Relaxed crystal structures

W2Se3S (P3m1), relaxed in r2SCAN+rVV10:
{"group": "P3m1", "cell": {"a": 3.266, "c": 12.982}, "sites": [["W", "1b", "1/3", "2/3", 0.25], ["W", "1c", "2/3", "1/3", 0.7597], ["Se", "1c", "2/3", "1/3", 0.1207], ["Se", "1c", "2/3", "1/3", 0.3792], ["Se", "1b", "1/3", "2/3", 0.6296], ["S", "1b", "1/3", "2/3", 0.8766]]}

W2Se3S (P-6m2), relaxed in r2SCAN+rVV10:
{"group": "P-6m2", "cell": {"a": 3.265, "c": 25.983}, "sites": [["W", "1c", "1/3", "2/3", 0], ["W", "2i", "2/3", "1/3", 0.2457], ["W", "1d", "1/3", "2/3", 0.5], ["S", "2i", "2/3", "1/3", 0.059], ["Se", "2h", "1/3", "2/3", 0.1812], ["Se", "2h", "1/3", "2/3", 0.3103], ["Se", "2i", "2/3", "1/3", 0.4354]]}

Ru2Se3S (R-3), relaxed in r2SCAN+rVV10:
{"group": "R-3", "cell": {"a": 8.259, "c": 10.305}, "sites": [["Ru", "3a", 0, 0, 0], ["Ru", "9e", 0.5, 0, 0], ["S", "6c", 0, 0, 0.3858], ["Se", "18f", 0.9128, 0.3273, 0.2059]]}

Mo2Se3S (P-6m2), relaxed in r2SCAN+rVV10:
{"group": "P-6m2", "cell": {"a": 3.27, "c": 25.869}, "sites": [["Mo", "1c", "1/3", "2/3", 0], ["Mo", "2i", "2/3", "1/3", 0.2456], ["Mo", "1d", "1/3", "2/3", 0.5], ["S", "2i", "2/3", "1/3", 0.059], ["Se", "2h", "1/3", "2/3", 0.1811], ["Se", "2h", "1/3", "2/3", 0.3102], ["Se", "2i", "2/3", "1/3", 0.4355]]}

Pt2Se3S (P-3m1), relaxed in r2SCAN+rVV10:
{"group": "P-3m1", "cell": {"a": 3.679, "c": 21.128}, "sites": [["Pt", "1a", 0, 0, 0], ["Pt", "2c", 0, 0, 0.2407], ["Pt", "1b", 0, 0, 0.5], ["S", "2d", "1/3", "2/3", 0.055], ["Se", "2d", "1/3", "2/3", 0.8218], ["Se", "2d", "1/3", "2/3", 0.3036], ["Se", "2d", "1/3", "2/3", 0.5628]]}

Pt2Se3S (P-3m1), relaxed in HSE06+D3:
{"group": "P-3m1", "cell": {"a": 3.664, "c": 19.251}, "sites": [["Pt", "1a", 0, 0, 0], ["Pt", "2c", 0, 0, 0.2432], ["Pt", "1b", 0, 0, 0.5], ["S", "2d", "1/3", "2/3", 0.0589], ["Se", "2d", "1/3", "2/3", 0.824], ["Se", "2d", "1/3", "2/3", 0.3104], ["Se", "2d", "1/3", "2/3", 0.5673]]}

Zn2BeSe3 (Imm2), relaxed in r2SCAN+rVV10:
{"group": "Imm2", "cell": {"a": 11.593, "b": 3.861, "c": 5.497}, "sites": [["Be", "2a", 0, 0, 0], ["Zn", "4c", 0.3366, 0, 0.0011], ["Se", "2b", 0, 0.5, 0.2218], ["Se", "4c", 0.3427, 0.5, 0.2684]]}

W2Se3S (R3m), relaxed in r2SCAN+rVV10:
{"group": "R3m", "cell": {"a": 3.267, "c": 77.986}, "sites": [["W", "3a", 0, 0, 0], ["W", "3a", 0, 0, 0.7481], ["W", "3a", 0, 0, 0.4997], ["W", "3a", 0, 0, 0.2513], ["S", "3a", 0, 0, 0.6863], ["S", "3a", 0, 0, 0.647], ["Se", "3a", 0, 0, 0.3933], ["Se", "3a", 0, 0, 0.4363], ["Se", "3a", 0, 0, 0.1449], ["Se", "3a", 0, 0, 0.1879], ["Se", "3a", 0, 0, 0.8965], ["Se", "3a", 0, 0, 0.9395]]}

W2Se3S (P-6m2), relaxed in HSE06+D3:
{"group": "P-6m2", "cell": {"a": 3.205, "c": 24.762}, "sites": [["W", "1c", "1/3", "2/3", 0], ["W", "2i", "2/3", "1/3", 0.2462], ["W", "1d", "1/3", "2/3", 0.5], ["S", "2i", "2/3", "1/3", 0.0619], ["Se", "2h", "1/3", "2/3", 0.1784], ["Se", "2h", "1/3", "2/3", 0.314], ["Se", "2i", "2/3", "1/3", 0.4322]]}
